Relaxed surfaces of InBiS2 (R-3m)

Miller indices refer to the conventional cell with roughly a = 4.0 Å, c = 21.5 Å. A slab's termination, or an adsorbate's site, needn't be the most stable one. Unless it was free, the lattice is the bulk crystal's, which may come from another functional.

A (0001) slab (4 Bi, 4 In and 8 S atoms), relaxed in r2SCAN+rVV10:
16
Lattice="4.0965 0 0 0 7.0954 0 0 0 28.5391" pbc="T T F"
In 0 0.068 7.404
S 2.048 6.037 9.097
S 0 2.264 9.194
Bi 2.048 1.202 10.706
Bi 0 4.743 10.739
S 2.048 3.642 12.279
S 0 6.991 12.357
In 2.048 5.937 14.226
In 0 2.341 14.313
S 2.048 1.287 16.182
S 0 4.636 16.26
Bi 2.048 3.535 17.8
Bi 0 7.076 17.833
S 2.048 6.014 19.345
S 0 2.241 19.442
In 2.048 1.114 21.136

A (0001) slab (2 Bi, 2 In and 4 S atoms), relaxed in r2SCAN+rVV10 with the first 3 atoms held:
8
Lattice="4.0965 0 0 -2.0483 3.5477 0 0 0 26.6198" pbc="T T F"
Bi 2.048 1.183 10.75
S 0 0 12.35
In 0 2.365 14.27
In 0 0 7.286
S 0 2.365 8.94
S 2.048 1.183 15.816
Bi 0 0 17.694
S 0 2.365 19.061

A (10-17) slab (14 Bi, 14 In and 28 S atoms), relaxed in r2SCAN+rVV10:
56
Lattice="8.1931 0 0 -2.0483 10.8665 0 0 0 30.548" pbc="T T F"
In -2.025 10.865 7.386
S -0.143 8.831 8.013
S 4.233 8.832 8.031
Bi 2.043 6.726 8.525
Bi 6.146 6.961 8.487
In 2.039 2.807 8.869
S 0.118 4.947 8.997
S 3.966 4.944 9.014
In 6.11 2.762 9.505
S -0.019 0.611 10.202
S 4.111 0.602 10.174
Bi 0.017 9.614 10.599
Bi 4.073 9.611 10.598
S 2.025 7.624 10.989
S 6.161 7.58 11.026
In 0.007 5.404 11.813
In 4.077 5.439 11.833
S 6.122 3.26 12.399
S 2.059 3.276 12.537
Bi 4.094 1.355 12.945
Bi -0.004 1.336 13.021
S -0.031 10.272 13.508
S 4.116 10.278 13.548
In 2.061 8.089 14.106
In 6.136 8.118 14.081
S 0.03 5.959 14.9
S 4.066 5.95 14.928
Bi 2.063 4.009 15.241
Bi 6.13 4.043 15.307
S -0.03 2.093 15.648
S 4.127 2.102 15.62
In 4.084 10.829 16.441
In 0.009 10.8 16.467
S 2.029 8.64 17
S 6.176 8.647 17.04
Bi 0.004 6.716 17.527
Bi 4.099 6.697 17.603
S 6.134 4.776 18.011
S 2.071 4.792 18.149
In -0.007 2.648 18.735
In 4.116 2.613 18.715
S 2.033 0.472 19.522
S 6.169 0.428 19.559
Bi 2.072 9.308 19.95
Bi 6.128 9.304 19.949
S 0.019 7.441 20.346
S 4.083 7.449 20.374
In 2.083 5.29 21.043
S 4.227 3.108 21.534
S -0.118 3.105 21.551
In 6.154 5.245 21.679
Bi 6.15 1.325 22.023
Bi 2.047 1.09 22.061
S 1.912 10.086 22.517
S 6.288 10.087 22.535
In -0.023 8.054 23.161
